Relaxed structures from a DFT study of these cases:
- dicarbonyl(cyclopentadienyl)(ethyl)ruthenium adsorbed on amorphous TiO2 with 4.1 OH per nm²
- the reaction O-H* + RuCpEt(CO)2 → O-Ru(C5H5)(CO)2* + C2H6 (RuCpEt(CO)2 = dicarbonyl(cyclopentadienyl)(ethyl)ruthenium) on amorphous TiO2 with 4.1 OH per nm²
- the reaction O-H* + RuCpEt(CO)2 → O-RuEt(CO)2* + CpH (RuCpEt(CO)2 = dicarbonyl(cyclopentadienyl)(ethyl)ruthenium) on amorphous TiO2 with 4.1 OH per nm²
- the reaction RuCpEt(CO)2 → Ru(C5H5)Et(CO)* + CO (RuCpEt(CO)2 = dicarbonyl(cyclopentadienyl)(ethyl)ruthenium) on amorphous TiO2 with 4.1 OH per nm²

They can include metastable forms and reference structures, such as a clean host or a free molecule. Learned potentials proposed many of the starting structures, and made any amorphous part.

A slab (C8H16O76RuTi36), relaxed in r2SCAN+rVV10 with the first 47 atoms held:
137
Lattice="13 0 0 -6.5 11.2583 0 0 0 32.5" pbc="T T F"
O 7.145 3.862 6
O -3.152 5.491 6.403
O 4.19 3.112 6.476
O 3.922 0.177 6.751
Ti 8.773 4.061 6.781
O -2.293 8.465 6.923
O 9.6 2.466 7.042
Ti 5.65 3.967 7.07
Ti -2.344 6.75 7.476
Ti 3.905 1.723 7.724
O 5.365 5.664 7.66
Ti -2.189 10.043 7.885
O -0.652 6.258 7.987
Ti 9.406 1.253 8.396
O 8.118 4.448 8.43
O 4.618 8.38 8.356
O 4.009 11.092 8.418
O 5.609 2.754 8.466
O 7.615 0.843 8.588
O 2.293 1.978 8.579
O -0.467 9.516 8.633
O -3.709 9.711 8.83
Ti 5.281 6.845 9.042
O 4.681 0.531 9.054
O -3.212 6.684 9.059
O 7.301 7.459 9.077
O 1.489 4.777 9.332
O 6.505 10.214 9.358
Ti 4.756 9.804 9.48
Ti 6.247 1.338 9.596
Ti 8.244 5.801 9.605
Ti 0.102 5.889 9.558
Ti -5.104 9.102 9.731
O 9.808 2.031 9.946
O 3.756 6.204 9.909
Ti 1.299 1.832 10.098
Ti 0.307 9.35 10.187
O 2.165 9.78 10.227
O -0.526 1.768 10.281
O 6.402 5.481 10.282
O 0.693 7.411 10.531
Ti 2.87 4.807 10.566
O -1.097 5.112 10.661
O 4.293 3.589 10.766
O 5.373 8.192 10.752
O -0.17 11.157 10.923
O 1.778 0.325 10.963
O 6.782 2.569 11.068
Ti 10.991 1.429 11.202
O 8.91 5.053 11.159
O 1.807 3.084 11.337
O -1.37 8.973 11.288
O 4.389 10.726 11.275
Ti 5.809 4.257 11.445
O -4.392 8.73 11.421
Ti -2.446 4.953 11.845
Ti 2.666 10.14 11.961
O 1.953 5.518 12.106
O 8.759 0.721 12.166
O 10.696 3.061 12.156
Ti 1.51 7.298 12.294
Ti -2.842 8.566 12.314
O 4.679 5.573 12.368
Ti 5.068 7.49 12.357
O 3.121 8.125 12.352
O 0.934 9.36 12.443
O -2.417 6.765 12.542
Ti -0.747 10.428 12.62
Ti 2.143 0.077 12.726
Ti 7.445 1.855 12.687
O -2.703 10.588 12.717
O 6.803 6.956 12.958
O 11.911 1.19 13.081
Ti 1.869 3.393 13.213
O 6.348 3.878 13.311
O 6.236 0.76 13.463
O 5.453 8.934 13.488
O 2.138 1.638 13.568
O -5.61 10.317 13.574
O -2.191 4.759 13.803
Ti -1.45 2.993 13.888
O 0.49 6.93 13.868
Ti 5.435 10.794 13.909
O 0.265 3.67 13.961
H 0.246 5.998 13.993
O -3.773 8.175 14.042
Ti 7.309 8.32 13.991
O -1.146 9.207 14.02
O 3.499 10.47 14.007
O 8.384 2.593 14.137
O 3.262 3.996 14.22
Ti 4.781 4.936 14.197
Ti -2.913 6.439 14.442
O 4.362 6.661 14.671
H 7.087 0.338 15.01
O 8.544 5.604 15.002
Ti 7.505 4.148 15.06
H -3.285 10.223 15.088
Ti -0.365 8.283 15.32
O 10.775 2.417 15.385
O 1.423 8.82 15.474
O 7.878 0.309 15.578
O -1.634 6.907 15.575
Ti 2.739 10.02 15.632
O 5.849 11.151 15.622
H 4.23 1.376 15.696
O 5.885 4.645 15.679
O 6.767 7.992 15.669
Ti 9.062 1.853 15.805
C -3.52 10.801 15.969
H -6.283 10.957 16.032
Ti 5.039 7.538 16.139
C 3.572 0.787 16.318
O 4.026 8.993 16.416
O 8.171 3.187 16.541
O 9.852 0.319 16.803
H 10.822 0.298 16.864
O -0.765 9.273 16.887
H -4.929 9.438 17.046
C -4.393 10.376 17.006
H 0.032 9.56 17.354
C 3.133 1.108 17.641
H 5.375 5.657 17.597
O 4.983 6.54 17.63
H 6.152 1.08 17.71
Ru -2.238 10.51 17.83
C 2.252 0.069 18.074
H 3.381 1.997 18.199
C 5.974 0.322 18.482
H 0.358 10.914 18.46
H 1.739 0.038 19.023
C -2.221 9.604 19.426
C 5.913 0.974 19.852
H 5.054 1.644 19.937
H 6.81 1.57 20.054
O -2.285 9.059 20.445
H 5.823 0.234 20.649

A slab (C7H10O77RuTi36), relaxed in r2SCAN+rVV10 with the first 47 atoms held:
131
Lattice="13 0 0 -6.5 11.2583 0 0 0 32.5" pbc="T T F"
O 7.145 3.862 6
O -3.152 5.491 6.403
O 4.19 3.112 6.476
O 3.922 0.177 6.751
Ti 8.773 4.061 6.781
O -2.293 8.465 6.923
O 9.6 2.466 7.042
Ti 5.65 3.967 7.07
Ti -2.344 6.75 7.476
Ti 3.905 1.723 7.724
O 5.365 5.664 7.66
Ti -2.189 10.043 7.885
O -0.652 6.258 7.987
Ti 9.406 1.253 8.396
O 8.118 4.448 8.43
O 4.618 8.38 8.356
O 4.009 11.092 8.418
O 5.609 2.754 8.466
O 7.615 0.843 8.588
O 2.293 1.978 8.579
O -0.467 9.516 8.633
O -3.709 9.711 8.83
Ti 5.281 6.845 9.042
O 4.681 0.531 9.054
O -3.212 6.684 9.059
O 7.301 7.459 9.077
O 1.489 4.777 9.332
O 6.505 10.214 9.358
Ti 4.756 9.804 9.48
Ti 6.247 1.338 9.596
Ti 8.244 5.801 9.605
Ti 0.101 5.889 9.558
Ti -5.105 9.102 9.731
O 9.809 2.031 9.945
O 3.756 6.204 9.909
Ti 1.299 1.832 10.098
Ti 0.307 9.35 10.187
O 2.165 9.78 10.227
O -0.526 1.768 10.281
O 6.402 5.481 10.282
O 0.693 7.411 10.531
Ti 2.87 4.807 10.566
O -1.097 5.112 10.661
O 4.293 3.589 10.766
O 5.373 8.192 10.752
O -0.17 11.157 10.923
O 1.778 0.325 10.963
O 6.782 2.572 11.074
Ti 10.989 1.425 11.196
O 8.907 5.044 11.157
O 1.806 3.08 11.341
O -1.386 8.984 11.276
O 4.39 10.725 11.275
Ti 5.808 4.258 11.445
O -4.393 8.74 11.431
Ti -2.451 4.956 11.843
Ti 2.666 10.12 11.961
O 10.705 3.058 12.149
O 1.964 5.508 12.106
O 8.767 0.714 12.162
Ti 1.502 7.294 12.305
Ti -2.834 8.574 12.328
O 4.686 5.585 12.373
Ti 5.066 7.499 12.357
O 3.128 8.125 12.366
O 0.937 9.351 12.429
O -2.438 6.765 12.541
Ti -0.75 10.402 12.637
Ti 2.142 0.101 12.726
Ti 7.451 1.833 12.677
O -2.715 10.617 12.723
O 6.797 6.98 12.995
O 11.918 1.185 13.085
Ti 1.872 3.414 13.211
O 6.339 3.893 13.318
O 6.246 0.745 13.475
O 5.461 8.981 13.45
O 2.158 1.663 13.585
O -5.585 10.343 13.612
O -2.222 4.744 13.801
O 0.48 6.907 13.835
Ti -1.456 3 13.882
Ti 5.403 10.802 13.907
O 0.261 3.676 13.952
H 0.229 5.977 13.959
Ti 7.324 8.366 13.99
O -1.175 9.18 13.963
O 3.484 10.478 14.013
O 8.377 2.586 14.131
O -3.777 8.191 14.067
O 3.262 4.024 14.234
Ti 4.791 4.946 14.2
Ti -2.921 6.434 14.448
O 4.412 6.685 14.686
H 7.106 0.334 14.967
O 8.517 5.609 15.023
Ti 7.503 4.141 15.057
H -3.226 10.095 15.24
H 4.499 1.231 15.276
O 10.783 2.392 15.376
Ti -0.403 8.327 15.396
O 1.443 8.823 15.409
O 7.861 0.311 15.585
O -1.658 6.859 15.574
Ti 2.709 10.015 15.64
O 5.872 4.603 15.696
O 6.755 8.177 15.7
O 5.785 11.108 15.656
Ti 9.063 1.846 15.802
C -3.316 10.839 16.018
C 3.89 0.816 16.065
H 6.252 10.38 16.095
Ti 5.053 7.577 16.153
O 8.179 3.184 16.539
O 4.009 8.99 16.466
O -0.891 9.279 16.727
O 9.82 0.334 16.835
H 10.791 0.318 16.868
C -4.039 10.668 17.221
C 3.603 1.418 17.331
H 5.47 5.655 17.463
H -4.654 9.817 17.472
O 5.091 6.533 17.621
H 3.978 2.37 17.675
Ru -1.836 10.764 17.739
C 2.734 0.552 18.052
C 6.247 0.346 18.278
O 7.163 0.927 18.644
H 2.325 0.739 19.033
C -1.881 9.796 19.343
O -1.98 9.254 20.346

A slab (C4H10O77RuTi36), relaxed in r2SCAN+rVV10 with the first 47 atoms held:
128
Lattice="13 0 0 -6.5 11.2583 0 0 0 32.5" pbc="T T F"
O 7.145 3.862 6
O -3.152 5.491 6.403
O 4.19 3.112 6.476
O 3.922 0.177 6.751
Ti 8.773 4.061 6.781
O -2.293 8.465 6.923
O 9.6 2.466 7.042
Ti 5.65 3.967 7.07
Ti -2.344 6.75 7.476
Ti 3.905 1.723 7.724
O 5.365 5.664 7.66
Ti -2.189 10.043 7.885
O -0.652 6.258 7.987
Ti 9.406 1.253 8.396
O 8.118 4.448 8.43
O 4.618 8.38 8.356
O 4.009 11.092 8.418
O 5.609 2.754 8.466
O 7.615 0.843 8.588
O 2.293 1.978 8.579
O -0.467 9.516 8.633
O -3.709 9.711 8.83
Ti 5.281 6.845 9.042
O 4.681 0.531 9.054
O -3.212 6.684 9.059
O 7.301 7.459 9.077
O 1.489 4.777 9.332
O 6.505 10.214 9.358
Ti 4.756 9.804 9.48
Ti 6.247 1.338 9.596
Ti 8.244 5.801 9.605
Ti 0.101 5.889 9.558
Ti -5.105 9.102 9.731
O 9.809 2.031 9.945
O 3.756 6.204 9.909
Ti 1.299 1.832 10.098
Ti 0.307 9.35 10.187
O 2.165 9.78 10.227
O -0.526 1.768 10.281
O 6.402 5.481 10.282
O 0.693 7.411 10.531
Ti 2.87 4.807 10.566
O -1.097 5.112 10.661
O 4.293 3.589 10.766
O 5.373 8.192 10.752
O -0.17 11.157 10.923
O 1.778 0.325 10.963
O 6.779 2.573 11.078
Ti 10.987 1.425 11.198
O 8.907 5.042 11.156
O 1.808 3.076 11.349
O -1.392 8.984 11.262
O 4.388 10.727 11.269
Ti 5.803 4.262 11.449
O -4.394 8.75 11.435
Ti -2.448 4.951 11.84
Ti 2.669 10.121 11.957
O 1.954 5.52 12.093
O 8.781 0.724 12.154
O 10.7 3.054 12.155
Ti 1.503 7.294 12.302
Ti -2.833 8.575 12.328
O 4.671 5.594 12.352
Ti 5.059 7.51 12.361
O 3.122 8.14 12.35
O 0.93 9.359 12.426
O -2.437 6.765 12.53
Ti -0.752 10.416 12.613
Ti 2.149 0.093 12.734
Ti 7.467 1.836 12.672
O -2.703 10.612 12.731
O 6.785 6.978 12.998
O 11.917 1.181 13.093
Ti 1.876 3.388 13.224
O 6.307 3.91 13.335
O 5.467 8.999 13.438
O 6.277 0.721 13.461
O 2.19 1.645 13.609
O -5.575 10.346 13.633
O -2.183 4.757 13.792
O 0.492 6.905 13.849
Ti -1.459 2.998 13.889
O -1.182 9.138 13.937
Ti 5.412 10.806 13.924
O 0.264 3.647 13.967
H 0.254 5.973 13.98
Ti 7.32 8.359 13.997
O 3.479 10.488 14.011
O 8.362 2.609 14.122
O -3.781 8.172 14.064
O 3.23 4.069 14.228
Ti 4.764 4.988 14.182
Ti -2.903 6.437 14.438
O 4.329 6.735 14.612
H 7.112 0.357 14.928
O 8.564 5.587 15.008
Ti 7.464 4.184 15.056
Ti -0.411 8.324 15.341
O 10.756 2.411 15.381
O 1.411 8.85 15.398
O 7.841 0.329 15.579
O -1.629 6.867 15.573
Ti 2.703 10.032 15.63
O 4.984 2.092 15.7
O 5.902 4.852 15.667
O 6.717 8.117 15.683
O 5.778 11.114 15.674
Ti 9.028 1.873 15.793
H -3.451 10.015 15.803
Ti 5.004 7.538 16.123
H 6.204 10.382 16.146
C 4.917 1.157 16.374
O 4.006 8.994 16.418
O 8.112 3.193 16.532
H 2.231 0.05 16.731
O -0.924 9.29 16.736
O 9.789 0.349 16.831
C -3.603 10.45 16.795
H 10.758 0.347 16.888
Ru -1.686 10.945 17.391
H -4.95 8.921 17.474
H 5.311 5.687 17.601
O 4.942 6.579 17.648
C -4.034 9.419 17.815
H -3.29 8.625 17.93
C 4.168 0.859 18.663
H -4.237 9.858 18.793
O 3.765 1.556 19.484

A slab (C4H10O77RuTi36), relaxed in r2SCAN+rVV10 with the first 47 atoms held:
128
Lattice="13 0 0 -6.5 11.2583 0 0 0 32.5" pbc="T T F"
O 7.145 3.862 6
O -3.152 5.491 6.403
O 4.19 3.112 6.476
O 3.922 0.177 6.751
Ti 8.773 4.061 6.781
O -2.293 8.465 6.923
O 9.6 2.466 7.042
Ti 5.65 3.967 7.069
Ti -2.344 6.75 7.476
Ti 3.905 1.723 7.724
O 5.365 5.664 7.66
Ti -2.189 10.043 7.885
O -0.652 6.258 7.987
Ti 9.406 1.253 8.396
O 8.118 4.448 8.43
O 4.618 8.38 8.356
O 4.009 11.092 8.418
O 5.609 2.754 8.466
O 7.615 0.843 8.588
O 2.293 1.978 8.579
O -0.467 9.516 8.633
O -3.709 9.711 8.83
Ti 5.281 6.845 9.042
O 4.681 0.531 9.054
O -3.212 6.684 9.059
O 7.301 7.459 9.077
O 1.489 4.777 9.332
O 6.505 10.214 9.358
Ti 4.756 9.804 9.48
Ti 6.247 1.338 9.596
Ti 8.244 5.801 9.605
Ti 0.102 5.889 9.558
Ti -5.104 9.102 9.731
O 9.808 2.031 9.945
O 3.756 6.204 9.909
Ti 1.299 1.832 10.098
Ti 0.307 9.35 10.187
O 2.165 9.78 10.227
O -0.526 1.768 10.281
O 6.402 5.481 10.282
O 0.693 7.411 10.531
Ti 2.87 4.807 10.566
O -1.097 5.112 10.661
O 4.293 3.589 10.766
O 5.373 8.192 10.752
O -0.17 11.157 10.923
O 1.778 0.325 10.963
O 6.775 2.566 11.071
Ti 10.988 1.423 11.198
O 8.911 5.038 11.153
O -1.404 8.983 11.229
O 1.808 3.081 11.342
O 4.388 10.725 11.276
Ti 5.807 4.26 11.444
O -4.387 8.769 11.434
Ti -2.449 4.955 11.846
Ti 2.663 10.109 11.955
O 8.77 0.716 12.147
O 1.967 5.516 12.097
O 10.703 3.056 12.158
Ti 1.497 7.289 12.304
Ti -2.813 8.572 12.328
O 4.696 5.583 12.381
Ti 5.067 7.504 12.36
O 3.123 8.133 12.371
O 0.928 9.355 12.417
O -2.446 6.757 12.543
Ti -0.768 10.414 12.61
Ti 2.135 0.078 12.728
Ti 7.45 1.816 12.665
O -2.704 10.638 12.706
O 6.794 7 12.988
O 11.903 1.179 13.095
Ti 1.869 3.385 13.213
O 6.358 3.888 13.314
O 6.282 0.704 13.494
O 5.428 8.982 13.473
O 2.138 1.639 13.583
O -5.607 10.34 13.627
O -2.219 4.746 13.817
O 0.465 6.887 13.82
O -1.223 9.088 13.839
Ti -1.463 2.999 13.891
O 0.251 3.665 13.95
Ti 5.395 10.799 13.926
H 0.237 5.953 13.957
Ti 7.32 8.371 14.009
O 3.447 10.512 14.037
O 8.359 2.53 14.147
O -3.794 8.174 14.064
O 3.261 4.019 14.206
Ti 4.794 4.928 14.203
Ti -2.93 6.448 14.455
O 4.404 6.658 14.702
H 7.104 0.317 14.926
Ti 7.506 4.129 15.049
O 8.516 5.6 15.007
Ti -0.443 8.356 15.324
O 10.769 2.367 15.387
O 1.43 8.793 15.359
O -1.676 6.91 15.599
Ti 2.698 9.974 15.637
O 7.736 0.271 15.679
O 5.892 4.591 15.695
O 6.734 8.14 15.704
O 5.749 11.092 15.679
Ti 9.061 1.827 15.802
H 6.256 10.4 16.13
O 3.918 1.554 16.188
Ti 5.043 7.545 16.168
O 8.223 3.183 16.539
O 3.973 8.955 16.472
O -0.82 9.506 16.543
C 4.797 0.971 16.641
O 9.751 0.297 16.865
H 10.719 0.276 16.944
Ru 6.148 0.023 17.43
H 5.429 5.625 17.545
O 5.065 6.516 17.643
C 6.57 1.543 18.406
H 0.856 10.138 18.565
H -2.061 9.792 18.769
O 6.754 2.446 19.091
C -1.279 10.482 19.072
H 0.047 8.754 19.221
C 0.056 9.837 19.331
H -1.614 11.171 19.841
H 0.524 10.141 20.266

A slab (C9H16O77RuTi36), relaxed in r2SCAN+rVV10 with the first 47 atoms held:
139
Lattice="13 0 0 -6.5 11.2583 0 0 0 32.5" pbc="T T F"
O 7.145 3.862 6
O -3.152 5.491 6.403
O 4.19 3.112 6.476
O 3.922 0.177 6.751
Ti 8.773 4.061 6.781
O -2.293 8.465 6.923
O 9.6 2.466 7.042
Ti 5.65 3.967 7.07
Ti -2.344 6.75 7.476
Ti 3.905 1.723 7.724
O 5.365 5.664 7.66
Ti -2.189 10.043 7.885
O -0.652 6.258 7.987
Ti 9.406 1.253 8.396
O 8.118 4.448 8.43
O 4.618 8.38 8.356
O 4.009 11.092 8.418
O 5.609 2.754 8.466
O 7.615 0.843 8.588
O 2.293 1.978 8.579
O -0.467 9.516 8.633
O -3.709 9.711 8.83
Ti 5.281 6.845 9.042
O 4.681 0.531 9.054
O -3.212 6.684 9.059
O 7.301 7.459 9.077
O 1.489 4.777 9.332
O 6.505 10.214 9.358
Ti 4.756 9.804 9.48
Ti 6.247 1.338 9.596
Ti 8.244 5.801 9.605
Ti 0.101 5.889 9.558
Ti -5.105 9.102 9.731
O 9.809 2.031 9.945
O 3.756 6.204 9.909
Ti 1.299 1.832 10.098
Ti 0.307 9.35 10.187
O 2.165 9.78 10.227
O -0.526 1.768 10.281
O 6.402 5.481 10.282
O 0.693 7.411 10.531
Ti 2.87 4.807 10.566
O -1.097 5.112 10.661
O 4.293 3.589 10.766
O 5.373 8.192 10.752
O -0.17 11.157 10.923
O 1.778 0.325 10.963
O 6.782 2.567 11.075
Ti 10.989 1.428 11.201
O 8.908 5.043 11.156
O 1.804 3.083 11.338
O -1.391 8.988 11.262
O 4.386 10.727 11.277
Ti 5.809 4.257 11.442
O -4.382 8.769 11.435
Ti -2.45 4.956 11.845
Ti 2.661 10.127 11.964
O 1.961 5.515 12.104
O 8.766 0.724 12.167
O 10.706 3.06 12.152
Ti 1.505 7.291 12.303
Ti -2.822 8.579 12.337
O 4.689 5.588 12.362
Ti 5.065 7.502 12.359
O 3.122 8.131 12.36
O 0.929 9.363 12.431
O -2.442 6.767 12.539
Ti -0.75 10.436 12.613
Ti 2.138 0.066 12.722
Ti 7.459 1.853 12.689
O -2.694 10.626 12.735
O 6.792 6.98 13
O 11.905 1.182 13.096
Ti 1.861 3.386 13.205
O 6.35 3.9 13.311
O 6.248 0.754 13.467
O 5.449 8.976 13.459
O 2.121 1.631 13.57
O -5.589 10.326 13.624
O -2.225 4.749 13.804
Ti -1.459 3.001 13.892
O 0.497 6.916 13.854
O -1.185 9.123 13.917
Ti 5.393 10.793 13.916
O 0.257 3.675 13.957
H 0.312 5.981 14.038
Ti 7.315 8.353 14.018
O 3.462 10.472 14.025
O 8.381 2.606 14.141
O -3.785 8.181 14.072
O 3.294 3.974 14.168
Ti 4.789 4.947 14.185
Ti -2.919 6.442 14.446
O 4.372 6.676 14.671
H 7.073 0.365 15.02
O 8.527 5.623 15.029
H 3.987 1.723 15.126
Ti 7.502 4.159 15.06
Ti -0.416 8.338 15.329
O 10.776 2.403 15.386
O 1.386 8.862 15.43
O 7.859 0.342 15.594
O -1.632 6.885 15.562
O 5.87 4.629 15.685
O 6.712 8.134 15.708
Ti 2.694 10.039 15.657
O 5.769 11.078 15.654
Ti 9.058 1.866 15.822
H -4.228 11.03 15.801
C 3.884 1.285 16.105
Ti 5.004 7.55 16.155
H 6.141 10.332 16.15
C 2.981 0.255 16.458
O 8.16 3.204 16.549
O 3.977 8.987 16.455
O 1.835 4.92 16.659
O -0.944 9.354 16.713
O 9.79 0.348 16.861
H -1.792 9.769 16.91
H 10.748 0.377 17.011
C 2.06 3.847 17.019
C 4.618 1.659 17.275
H 5.397 2.405 17.322
H 5.362 5.629 17.526
Ru 2.389 2.137 17.639
O 5.01 6.524 17.632
C 0.578 1.884 17.875
C -3.351 11.244 17.861
O -0.547 1.693 18.047
C 4.167 0.846 18.346
H -3.89 10.507 18.438
H 3.578 4.808 19.191
H 4.514 0.894 19.366
C 2.418 3.015 19.607
H 4.562 3.424 19.657
H 1.491 3.558 19.789
C 3.609 3.927 19.835
H 2.43 2.163 20.292
H 3.626 4.287 20.871
